Relaxed structures: P42/mnm MgF2(100) on I-42d CuPN2(101)

3 cells of MgF2(100) on 2 of CuPN2(101), with [010] along [010]; the film is strained by −2.4% and −3.0% in the plane and +3.1% along its normal. The learned potential PET-MAD placed the film on the substrate, for up to three pairs of terminations. DFT then relaxed up to 6 Å on each side of the interface, with the rest of the substrate held and the rest of the film rigid, and the same atoms of each slab alone.

The interface (20 Cu, 48 F, 24 Mg, 40 N and 20 P atoms), relaxed in r2SCAN+rVV10:
152
Lattice="4.45 0 0 0 8.8651 0 0 0 53.76" pbc="T T F"
Cu 0.013 6.995 7.306
N 1.547 8.017 7.419
Cu 0.218 0.445 8.123
N 1.122 2.101 8.728
P 4.418 3.327 8.73
N 3.306 6.464 8.755
P 2.208 7.699 8.825
N 3.008 0.247 9.364
N 0.755 4.657 9.416
P 2.24 1.656 9.805
P 0.005 6.029 9.83
N 3.362 2.832 10.07
N 1.129 7.242 10.073
Cu 2.23 4.378 10.708
Cu 0.007 8.808 10.761
N 1.469 1.325 11.278
N 3.678 5.767 11.298
Cu 4.431 2.68 11.744
Cu 2.224 7.136 11.759
N 1.111 4.273 12.553
N 3.335 8.707 12.558
P 2.218 1.048 12.697
P 4.445 5.477 12.703
N 2.961 2.434 13.198
N 0.736 6.867 13.198
P 2.225 3.821 13.679
P 0 8.254 13.679
N 1.113 0.587 13.834
N 3.337 5.02 13.834
Cu 0 2.164 14.641
Cu 2.225 6.596 14.641
N 1.489 3.551 15.122
N 3.714 7.983 15.122
Cu 2.225 0.506 15.603
Cu 0 4.938 15.603
N 3.337 2.082 16.41
N 1.113 6.515 16.41
P 2.225 3.28 16.566
P 0 7.713 16.566
N 0.736 0.235 17.047
N 2.961 4.668 17.047
P 0 1.623 17.528
P 2.225 6.055 17.528
N 1.113 2.821 17.683
N 3.337 7.253 17.683
Cu 0 4.397 18.49
Cu 2.225 8.83 18.49
N 3.714 1.352 18.971
N 1.489 5.785 18.971
Cu 2.225 2.74 19.452
Cu 0 7.172 19.452
N 3.337 4.316 20.259
N 1.113 8.749 20.259
P 0 1.082 20.414
P 2.225 5.514 20.414
N 0.736 2.469 20.895
N 2.961 6.902 20.895
P 4.443 3.858 21.394
P 2.219 8.284 21.389
N 1.114 5.055 21.543
N 3.34 0.626 21.551
Cu 2.208 2.22 22.345
Cu 0.004 6.617 22.357
N 3.697 3.579 22.829
N 1.472 8.006 22.807
Cu 4.434 0.559 23.352
Cu 2.216 4.968 23.352
N 1.12 2.09 24.038
N 3.359 6.528 24.043
P 0.008 3.292 24.301
P 2.226 7.731 24.273
N 2.978 0.248 24.708
N 0.775 4.667 24.77
P 2.219 1.612 25.289
P 4.437 6.079 25.268
N 1.098 7.278 25.339
N 3.358 2.808 25.397
Cu 2.403 4.364 26.203
N 3.739 5.781 26.678
Cu 2.288 6.891 26.889
F 0.649 1.151 27.938
F 1.096 4.072 28.01
F 1.045 7.27 28.311
Mg 0.048 5.622 28.677
Mg 0.105 2.682 28.88
Mg 4.441 8.647 29.046
F 3.462 4.157 29.578
F 3.386 1.267 29.731
F 3.415 7.109 29.662
F 1.244 2.672 30.441
F 1.222 5.618 30.362
F 1.219 8.65 30.522
Mg 2.248 4.179 31.198
Mg 2.205 7.1 31.228
Mg 2.245 1.23 31.322
F 3.22 2.718 32.114
F 3.206 5.644 32.093
F 3.22 8.583 32.107
F 0.987 4.17 32.748
F 0.988 1.219 32.801
F 0.981 7.118 32.765
Mg 0.021 2.692 33.635
Mg 0.021 5.647 33.635
Mg 0.021 8.602 33.635
F 3.543 1.211 34.53
F 3.543 4.166 34.53
F 3.543 7.122 34.53
F 1.319 2.693 35.103
F 1.319 5.648 35.103
F 1.319 8.603 35.103
Mg 2.245 1.217 35.998
Mg 2.245 4.172 35.998
Mg 2.245 7.127 35.998
F 3.173 2.696 36.894
F 3.173 5.651 36.894
F 3.173 8.607 36.894
F 0.948 1.216 37.467
F 0.948 4.171 37.467
F 0.948 7.126 37.467
Mg 0.021 2.692 38.363
Mg 0.021 5.647 38.363
Mg 0.021 8.602 38.363
F 3.543 1.211 39.258
F 3.543 4.166 39.258
F 3.543 7.122 39.258
F 1.319 2.693 39.832
F 1.319 5.648 39.832
F 1.319 8.603 39.832
Mg 2.245 1.217 40.727
Mg 2.245 4.172 40.727
Mg 2.245 7.127 40.727
F 3.2 2.693 41.603
F 3.2 5.648 41.603
F 3.2 8.603 41.603
F 0.98 1.216 42.238
F 0.98 4.171 42.238
F 0.98 7.126 42.238
Mg 0.016 2.694 43.104
Mg 0.016 5.649 43.104
Mg 0.016 8.604 43.104
F 3.477 1.216 43.95
F 3.477 4.171 43.95
F 3.477 7.126 43.95
F 1.202 2.694 44.678
F 1.202 5.649 44.678
F 1.202 8.604 44.678
Mg 2.292 1.216 45.495
Mg 2.292 4.171 45.495
Mg 2.292 7.126 45.495
F 2.952 2.693 46.469
F 2.952 5.648 46.469
F 2.952 8.603 46.469

The strained slab of P42/mnm MgF2(100) alone (48 F and 24 Mg atoms), relaxed in r2SCAN+rVV10:
72
Lattice="4.45 0 0 0 8.8651 0 0 0 32" pbc="T T F"
F 0.762 1.195 6.73
F 0.762 4.15 6.731
F 0.762 7.105 6.731
Mg 0.09 2.672 7.685
Mg 0.09 5.627 7.686
Mg 0.09 8.582 7.686
F 3.446 1.195 8.501
F 3.446 4.15 8.501
F 3.446 7.105 8.501
F 1.271 2.672 9.232
F 1.271 5.627 9.232
F 1.271 8.582 9.232
Mg 2.262 1.194 10.07
Mg 2.262 4.149 10.07
Mg 2.262 7.104 10.07
F 3.226 2.672 10.942
F 3.226 5.627 10.942
F 3.225 8.582 10.943
F 0.999 1.194 11.58
F 0.999 4.149 11.58
F 1 7.104 11.58
Mg 0.044 2.672 12.456
Mg 0.044 5.627 12.456
Mg 0.044 8.582 12.456
F 3.567 1.191 13.351
F 3.567 4.146 13.351
F 3.567 7.101 13.351
F 1.343 2.673 13.924
F 1.343 5.628 13.924
F 1.343 8.583 13.924
Mg 2.27 1.197 14.819
Mg 2.27 4.152 14.819
Mg 2.27 7.107 14.819
F 3.197 2.676 15.715
F 3.197 5.631 15.715
F 3.197 8.586 15.715
F 0.972 1.196 16.288
F 0.972 4.151 16.288
F 0.972 7.106 16.288
Mg 0.044 2.672 17.184
Mg 0.044 5.627 17.184
Mg 0.044 8.582 17.184
F 3.567 1.191 18.079
F 3.567 4.146 18.079
F 3.567 7.101 18.079
F 1.343 2.673 18.653
F 1.343 5.628 18.653
F 1.343 8.583 18.653
Mg 2.27 1.197 19.547
Mg 2.27 4.152 19.547
Mg 2.27 7.107 19.547
F 3.224 2.673 20.424
F 3.224 5.628 20.424
F 3.224 8.583 20.424
F 1.004 1.196 21.059
F 1.004 4.151 21.059
F 1.004 7.106 21.059
Mg 0.04 2.674 21.925
Mg 0.04 5.629 21.925
Mg 0.04 8.584 21.925
F 3.501 1.196 22.771
F 3.501 4.151 22.771
F 3.501 7.106 22.771
F 1.226 2.674 23.499
F 1.226 5.629 23.499
F 1.226 8.584 23.499
Mg 2.316 1.196 24.316
Mg 2.316 4.151 24.316
Mg 2.316 7.106 24.316
F 2.976 2.672 25.29
F 2.976 5.627 25.29
F 2.976 8.583 25.29
